Relaxed structures from a DFT study of the aqueous cleavage of the Si-O bond of Si(CH3)(OH)2-OSiH3 (a cluster model of a low-k organosilicate) by water (helped by H3PO4); 3 further explicit waters

They can include metastable forms and fragments. Learned potentials proposed many of the starting structures.

The reactants' complex (1 C, 19 H, 11 O, 1 P and 2 Si atoms, singlet), relaxed in B3LYP-D4 in a continuum of water:
34
pbc="F F F"
C 3.872 2.111 0.307
Si 2.353 1.148 -0.077
O 2.551 0.346 -1.491
O 1.993 0.063 1.132
O 1.06 2.151 -0.13
Si -0.366 2.58 -0.828
O 1.835 -2.583 0.487
O -0.579 -2.563 1.548
P -1.248 -1.176 1.219
O -2.627 -1.297 1.92
O -0.47 -0.066 2.024
O -1.296 -0.885 -0.247
O -4.454 0.287 1.133
O -3.462 0.344 -1.376
O 0.763 -1.658 -1.82
H 4.743 1.442 0.398
H 3.754 2.655 1.257
H 4.081 2.846 -0.487
H 1.903 -0.368 -1.719
H 2.127 -0.902 0.957
H -0.296 4.017 -1.187
H -1.472 2.374 0.134
H -0.601 1.78 -2.053
H 2.456 -3.325 0.546
H 1.601 -2.468 -0.466
H 0.358 -2.664 1.189
H -3.382 -0.655 1.617
H 0.481 0.065 1.715
H -4.237 0.357 0.164
H -5.333 -0.122 1.178
H -2.648 -0.114 -1.054
H -3.882 -0.281 -1.986
H -0.063 -1.393 -1.34
H 0.487 -2.048 -2.662

The products' complex (1 C, 19 H, 11 O, 1 P and 2 Si atoms, singlet), relaxed in B3LYP-D4 in a continuum of water:
34
pbc="F F F"
C -2.272 2.393 -1.893
Si -1.034 1.161 -1.318
O -0.01 1.715 -0.147
O -0.114 0.677 -2.578
O -0.704 1.204 2.351
Si -2.232 0.695 2.75
O -0.386 -2.229 0.138
O 2.545 1.021 -0.134
P 2.57 -0.538 -0.444
O 4.123 -0.886 -0.346
O 1.909 -1.31 0.68
O 2.026 -0.803 -1.824
O 1.362 -0.234 3.097
O -1.791 -0.132 -0.573
O 0.414 -2.945 -2.177
H -1.768 3.265 -2.34
H -2.889 2.741 -1.05
H -2.939 1.954 -2.653
H -0.286 1.579 0.805
H 0.685 0.124 -2.375
H -2.515 0.983 4.18
H -3.169 1.46 1.898
H -2.393 -0.761 2.52
H -0.97 -1.431 -0.071
H -0.163 -2.644 -0.779
H 1.61 1.386 -0.144
H 4.666 -0.533 -1.072
H 1.654 -0.62 2.232
H 0.087 0.679 2.686
H 2.108 0.302 3.406
H 0.533 -1.846 0.437
H -2.661 -0.413 -0.897
H 0.9 -3.783 -2.212
H 1.104 -2.231 -2.152

An intermediate (1 C, 19 H, 11 O, 1 P and 2 Si atoms, singlet), relaxed in B3LYP-D4 in a continuum of water:
34
pbc="F F F"
C 0.966 2.672 -1.141
Si 0.022 1.228 -0.454
O -1.631 1.1 -0.557
O 0.717 0.372 0.81
O 0.362 0.039 -1.686
Si 1.192 -0.027 -3.11
O -0.611 2.574 1.123
O -0.546 -1.83 1.47
P -0.349 -2.927 0.343
O 1.188 -3.258 0.28
O -0.757 -2.261 -1.025
O -1.152 -4.131 0.616
O -3.139 -0.963 2.189
O -2.579 1.666 2.679
O 2.871 -1.217 0.225
H 1.968 2.345 -1.464
H 0.445 3.064 -2.03
H 1.091 3.497 -0.428
H -1.927 0.478 -1.238
H 1.542 -0.112 0.564
H 2.652 0.092 -2.869
H 0.763 1.057 -4.026
H 0.904 -1.343 -3.727
H -1.322 2.207 1.724
H 0.121 2.83 1.706
H -0.086 -0.944 1.3
H 1.832 -2.488 0.228
H -0.299 -1.402 -1.283
H -3.705 -1.047 1.406
H -2.276 -1.337 1.914
H -2.794 0.712 2.516
H -2.376 1.723 3.625
H 3.545 -1.282 0.921
H 3.364 -1.086 -0.601
